Relaxed structures: Cu(111) on PbWO4(101) (scheelite structure)

The metal film is strained to fit the substrate, and the learned potential PET-MAD placed it. DFT then relaxed the substrate's upper half and the film's two nearest planes, with the rest of the film rigid.

The substrate's slab alone (32 O, 8 Pb and 8 W atoms), relaxed in r2SCAN+rVV10:
48
Lattice="-5.0111 5.0349 0 -9.1961 -5.0349 0 0 0 28.1725" pbc="T T F"
O -8.982 -1.137 5.5
O -6.89 3.898 5.5
Pb -13.59 -0.395 5.634
Pb -6.486 -0.395 5.634
O -11.712 -1.904 6.036
O -4.608 -1.904 6.036
O -11.542 0.892 6.412
O -4.438 0.892 6.412
W -10.054 -1.877 6.676
W -7.962 3.158 6.676
O -9.478 -3.591 6.915
O -7.385 1.444 6.915
O -7.046 -1.549 7.589
O -4.953 3.486 7.589
W -6.465 -3.242 7.921
W -4.372 1.793 7.921
O -9.942 -0.999 8.241
O -2.839 -0.999 8.241
O -9.849 1.899 8.644
O -2.745 1.899 8.644
O -12.497 0.873 9.067
O -5.393 0.873 9.067
Pb -7.93 0.343 9.182
Pb -0.826 0.343 9.182
Pb -11.398 -1.123 10.389
Pb -4.295 -1.123 10.389
O -6.874 -1.797 10.479
O -4.782 3.238 10.479
O -9.548 -2.735 10.931
O -7.455 2.3 10.931
O -9.426 0.164 11.332
O -2.322 0.164 11.332
W -7.907 -2.652 11.645
W -5.814 2.382 11.645
O -12.344 0.689 11.99
O -5.24 0.689 11.99
O -4.865 -2.27 12.655
O -2.772 2.765 12.655
W -9.296 1.058 12.89
W -2.192 1.058 12.89
O -7.802 -1.711 13.133
O -5.709 3.324 13.133
O -9.722 -3.948 13.52
O -7.63 1.087 13.52
Pb -12.909 -0.459 13.933
Pb -5.806 -0.459 13.933
O -10.357 0.318 14.068
O -3.253 0.318 14.068

The strained film alone (52 Cu atoms), relaxed in r2SCAN+rVV10:
52
Lattice="-5.0111 5.0349 0 -9.1961 -5.0349 0 0 0 28.1725" pbc="T T F"
Cu -7.955 -3.662 16.37
Cu -10.526 -3.274 16.37
Cu -4.032 -2.113 16.37
Cu -6.604 -1.725 16.37
Cu -9.175 -1.338 16.37
Cu -11.746 -0.951 16.37
Cu -2.681 -0.176 16.37
Cu -5.252 0.211 16.37
Cu -7.824 0.598 16.37
Cu -10.395 0.986 16.37
Cu -3.901 2.148 16.37
Cu -6.472 2.535 16.37
Cu -5.121 4.471 16.37
Cu -9.375 -4.116 18.401
Cu -5.452 -2.567 18.401
Cu -8.023 -2.18 18.401
Cu -10.595 -1.792 18.401
Cu -4.101 -0.631 18.401
Cu -6.672 -0.243 18.401
Cu -9.243 0.144 18.401
Cu -11.815 0.531 18.401
Cu -2.75 1.306 18.401
Cu -5.321 1.693 18.401
Cu -7.892 2.08 18.401
Cu -3.97 3.63 18.401
Cu -6.541 4.017 18.401
Cu -6.865 -3.028 20.442
Cu -9.436 -2.64 20.442
Cu -2.942 -1.479 20.442
Cu -5.514 -1.091 20.442
Cu -8.085 -0.704 20.442
Cu -10.656 -0.317 20.442
Cu -13.227 0.071 20.442
Cu -1.591 0.458 20.442
Cu -4.162 0.845 20.442
Cu -6.734 1.233 20.442
Cu -9.305 1.62 20.442
Cu -2.811 2.782 20.442
Cu -5.382 3.169 20.442
Cu -8.172 -3.544 22.498
Cu -10.744 -3.157 22.498
Cu -4.25 -1.995 22.498
Cu -6.821 -1.608 22.498
Cu -9.392 -1.22 22.498
Cu -11.964 -0.833 22.498
Cu -2.899 -0.058 22.498
Cu -5.47 0.329 22.498
Cu -8.041 0.716 22.498
Cu -10.612 1.103 22.498
Cu -4.119 2.265 22.498
Cu -6.69 2.653 22.498
Cu -5.339 4.589 22.498
